Relaxed structures: Fm-3m K2PtCl6(100) on I-42m Zr3GeO8(001)

1 cell of K2PtCl6(100) on 2 of Zr3GeO8(001), with [01-1] along [110]; the film is strained by +3.7% and +3.7% in the plane and −3.5% along its normal. The learned potential PET-MAD placed the film on the substrate, for up to three pairs of terminations. DFT then relaxed up to 6 Å on each side of the interface, with the rest of the substrate held and the rest of the film rigid, and the same atoms of each slab alone.

The interface (24 Cl, 8 Ge, 8 K, 64 O, 4 Pt and 24 Zr atoms), relaxed in r2SCAN+rVV10:
132
Lattice="5.0088 5.0088 0 -5.0088 5.0088 0 0 0 53.76" pbc="T T F"
O 1.334 1.342 6.585
O -1.346 3.671 6.584
O 3.663 3.671 6.584
O 1.334 6.351 6.585
Ge 2.499 2.505 7.29
Ge 2.499 7.514 7.29
Zr -0.006 5.011 7.521
Zr 5.003 5.011 7.521
O 1.418 3.585 8.253
O -1.429 6.434 8.252
O 3.58 6.434 8.252
O 1.418 8.594 8.253
O 0.961 0.966 9.187
O -0.971 4.044 9.186
O 4.038 4.044 9.186
O 0.961 5.975 9.187
Zr -0.002 2.507 10.076
Zr -2.508 5.012 10.077
Zr 2.501 5.012 10.077
Zr -0.002 7.516 10.076
O -1.531 1.532 11.007
O -3.479 3.48 11.006
O 1.53 3.48 11.006
O -1.531 6.541 11.007
O 1.069 1.069 11.769
O -1.069 3.94 11.769
O 3.94 3.94 11.769
O 1.069 6.078 11.769
Ge 0 0 12.706
Zr -2.504 2.504 12.706
Zr 2.504 2.504 12.706
Ge 0 5.009 12.706
O -1.069 1.069 13.643
O -3.94 3.94 13.643
O 1.069 3.94 13.643
O -1.069 6.078 13.643
O 1.519 1.519 14.368
O -1.519 3.49 14.368
O 3.49 3.49 14.368
O 1.519 6.528 14.368
Zr 0 2.504 15.32
Zr -2.504 5.009 15.32
Zr 2.504 5.009 15.32
Zr 0 7.513 15.32
O -0.985 0.985 16.271
O -4.023 4.023 16.271
O 0.985 4.023 16.271
O -0.985 5.994 16.271
O 1.435 1.435 16.996
O -1.435 3.573 16.996
O 3.573 3.573 16.996
O 1.435 6.444 16.996
Zr 0 0 17.933
Ge -2.504 2.504 17.933
Ge 2.504 2.504 17.933
Zr 0 5.009 17.933
O -1.435 1.435 18.87
O -3.573 3.573 18.87
O 1.435 3.573 18.87
O -1.435 6.444 18.87
O 0.986 0.986 19.595
O -0.986 4.023 19.595
O 4.023 4.023 19.595
O 0.986 5.994 19.595
Zr 0 2.504 20.547
Zr -2.504 5.009 20.547
Zr 2.504 5.009 20.547
Zr 0 7.513 20.547
O -1.51 1.511 21.505
O 1.533 3.485 21.479
O -1.518 6.523 21.503
O 1.522 8.491 21.481
O 1.066 1.104 22.241
O -1.091 3.942 22.225
O 1.084 6.083 22.241
O -1.068 8.92 22.25
Ge -0.004 0.008 23.131
Ge -0.012 5.016 23.131
Zr 2.513 2.514 23.195
Zr 2.496 7.5 23.185
O 1.058 3.912 24.006
O -3.889 3.98 24.011
O 3.887 6.014 24.068
O -1.03 6.12 24.073
O -1.498 3.49 24.841
O 1.508 1.56 24.91
O 1.538 6.53 24.979
O -1.475 8.485 25.013
Zr -2.714 4.85 25.706
Zr 0.177 2.818 25.766
Zr 2.8 5.197 25.867
Zr -0.154 7.248 25.913
O 1.225 4.214 26.677
O -1.317 5.83 26.729
O 1.038 8.731 26.739
O -0.859 1.389 26.787
Cl -1.529 8.371 28.422
K -4.293 5.529 28.965
Cl -1.601 5.819 30.63
Cl 1.074 3.137 30.726
Pt -1.6 8.147 30.781
Cl 0.731 8.132 30.905
Cl 3.401 5.464 31.003
K 0.826 5.588 33.033
Cl -1.591 3.166 33.114
Cl -1.682 7.974 33.075
K -4.09 5.626 33.166
Pt -1.609 3.133 35.439
Cl 0.727 3.082 35.443
Cl -1.557 5.47 35.438
Cl 3.353 5.806 35.437
Cl 1.064 8.188 35.437
Cl -1.613 3.133 37.763
K -4.118 5.635 37.77
K 0.891 5.638 37.77
Cl -1.608 8.144 37.779
Cl 1.064 3.179 40.101
Cl 3.452 5.469 40.101
Cl -1.656 5.806 40.1
Pt -1.609 8.142 40.103
Cl 0.727 8.091 40.106
K 0.887 5.632 42.372
Cl -1.617 8.14 42.435
Cl -1.595 3.139 42.468
K -4.119 5.638 42.487
Cl 3.386 5.806 44.747
Cl 1.064 8.149 44.747
Pt -1.607 3.135 44.793
Cl 0.731 3.121 44.771
Cl -1.594 5.473 44.761
K 0.896 5.646 46.615
Cl -1.62 3.129 47.144

The strained slab of Fm-3m K2PtCl6(100) alone (24 Cl, 8 K and 4 Pt atoms), relaxed in r2SCAN+rVV10:
36
Lattice="5.0088 5.0088 0 -5.0088 5.0088 0 0 0 32" pbc="T T F"
Cl -1.604 8.136 6.641
K -4.108 5.636 7.163
Cl 1.065 3.132 9.014
Cl 3.409 5.47 9.012
Cl -1.617 5.809 9.027
Pt -1.609 8.144 8.98
Cl 0.726 8.149 9.024
Cl -1.604 3.134 11.344
K 0.896 5.638 11.271
Cl -1.613 8.152 11.307
K -4.117 5.64 11.397
Pt -1.607 3.135 13.67
Cl 0.728 3.083 13.674
Cl -1.556 5.471 13.669
Cl 3.354 5.808 13.668
Cl 1.066 8.19 13.668
Cl -1.611 3.135 15.994
K -4.116 5.637 16
K 0.892 5.64 16.001
Cl -1.606 8.145 16.01
Cl 1.066 3.181 18.332
Cl 3.453 5.471 18.332
Cl -1.654 5.808 18.331
Pt -1.607 8.144 18.334
Cl 0.728 8.092 18.337
K 0.889 5.633 20.603
Cl -1.593 3.141 20.699
K -4.117 5.64 20.718
Cl -1.615 8.142 20.666
Pt -1.606 3.137 23.023
Cl 0.732 3.123 23.002
Cl -1.593 5.474 22.992
Cl 3.388 5.808 22.978
Cl 1.065 8.151 22.978
K 0.898 5.648 24.846
Cl -1.618 3.131 25.375

The interface (24 Cl, 8 Ge, 8 K, 64 O, 4 Pt and 24 Zr atoms), relaxed in r2SCAN+rVV10:
132
Lattice="5.0088 5.0088 0 -5.0088 5.0088 0 0 0 53.76" pbc="T T F"
O 1.163 1.177 6.556
O -1.17 3.853 6.558
O 3.839 3.853 6.558
O 1.163 6.186 6.556
Zr -0.005 2.514 7.515
Zr -2.511 5.018 7.514
Zr 2.498 5.018 7.514
Zr -0.005 7.523 7.515
O -1.504 1.508 8.406
O -3.507 3.511 8.405
O 1.502 3.511 8.405
O -1.504 6.517 8.406
O 1.074 1.077 9.232
O -1.073 3.934 9.232
O 1.074 6.085 9.232
O -1.073 8.943 9.232
Ge 0 0 10.143
Zr -2.505 2.506 10.119
Zr 2.503 2.506 10.119
Ge 0 5.009 10.143
O -1.078 1.078 11.055
O -3.929 3.932 11.055
O 1.079 3.932 11.055
O -1.078 6.087 11.055
O 1.519 1.519 11.798
O -1.519 3.49 11.798
O 3.49 3.49 11.798
O 1.519 6.528 11.798
Zr 0 2.504 12.75
Zr -2.504 5.009 12.75
Zr 2.504 5.009 12.75
Zr 0 7.513 12.75
O -0.985 0.985 13.702
O -4.023 4.023 13.702
O 0.985 4.023 13.702
O -0.985 5.994 13.702
O 1.435 1.435 14.427
O -1.435 3.573 14.427
O 3.573 3.573 14.427
O 1.435 6.444 14.427
Zr 0 0 15.364
Ge -2.504 2.504 15.364
Ge 2.504 2.504 15.364
Zr 0 5.009 15.364
O -1.435 1.435 16.301
O -3.573 3.573 16.301
O 1.435 3.573 16.301
O -1.435 6.444 16.301
O 0.986 0.986 17.026
O -0.986 4.023 17.026
O 4.023 4.023 17.026
O 0.986 5.994 17.026
Zr 0 2.504 17.977
Zr -2.504 5.009 17.977
Zr 2.504 5.009 17.977
Zr 0 7.513 17.977
O -1.519 1.519 18.929
O -3.49 3.49 18.929
O 1.519 3.49 18.929
O -1.519 6.528 18.929
O 1.069 1.069 19.654
O -1.069 3.94 19.654
O 3.94 3.94 19.654
O 1.069 6.078 19.654
Ge 0 0 20.591
Zr -2.504 2.504 20.591
Zr 2.504 2.504 20.591
Ge 0 5.009 20.591
O -1.071 1.076 21.501
O -3.933 3.937 21.502
O 1.07 3.942 21.518
O -1.067 6.079 21.517
O -1.523 3.48 22.299
O -3.48 6.534 22.279
O 1.531 6.531 22.309
O -1.522 8.491 22.264
Zr -0.004 2.496 23.217
Zr -2.501 5.014 23.213
Zr 2.498 4.993 23.216
Zr -0.022 7.491 23.212
O 0.981 4.011 24.136
O -0.927 5.918 24.127
O 4.063 5.941 24.081
O 1.01 8.994 24.09
O -1.378 8.549 24.922
O -3.55 6.378 24.971
O -1.379 3.523 25.098
O 1.458 6.37 25.127
Zr 0.025 9.964 25.73
Zr 0.028 4.941 25.859
Ge -2.454 7.483 25.881
Ge 2.543 7.464 26.062
O 1.457 3.578 26.698
O 3.73 6.258 26.699
O -1.35 6.379 26.703
O 1.348 8.659 26.706
Cl -0.93 3.999 28.462
K -3.061 6.435 28.964
Cl 1.77 4.098 30.58
Pt -0.553 4.089 30.794
Cl -0.544 6.423 30.783
Cl -0.541 1.756 30.879
Cl -2.872 4.103 31.083
K 1.974 6.53 33.044
Cl -0.316 4.132 33.086
Cl -0.59 9.09 33.124
K -3.016 6.642 33.169
Cl -0.595 1.419 35.447
Cl -3.217 4.138 35.447
Cl -0.496 6.765 35.447
Pt -0.544 9.101 35.449
Cl 2.13 4.04 35.453
Cl -0.545 4.093 37.789
K -3.043 6.594 37.779
K 1.966 6.597 37.78
Cl -0.54 9.101 37.772
Cl -0.496 1.756 40.11
Cl -2.879 4.04 40.116
Pt -0.544 4.092 40.112
Cl 1.792 4.138 40.11
Cl -0.595 6.428 40.111
Cl -0.536 4.09 42.445
K 1.969 6.59 42.381
K -3.043 6.597 42.497
Cl -0.557 9.107 42.477
Cl -0.558 1.423 44.771
Cl -3.216 4.099 44.757
Cl 2.126 4.08 44.78
Cl -0.53 6.765 44.757
Pt -0.545 9.102 44.802
K 1.96 6.605 46.625
Cl -0.533 9.096 47.153
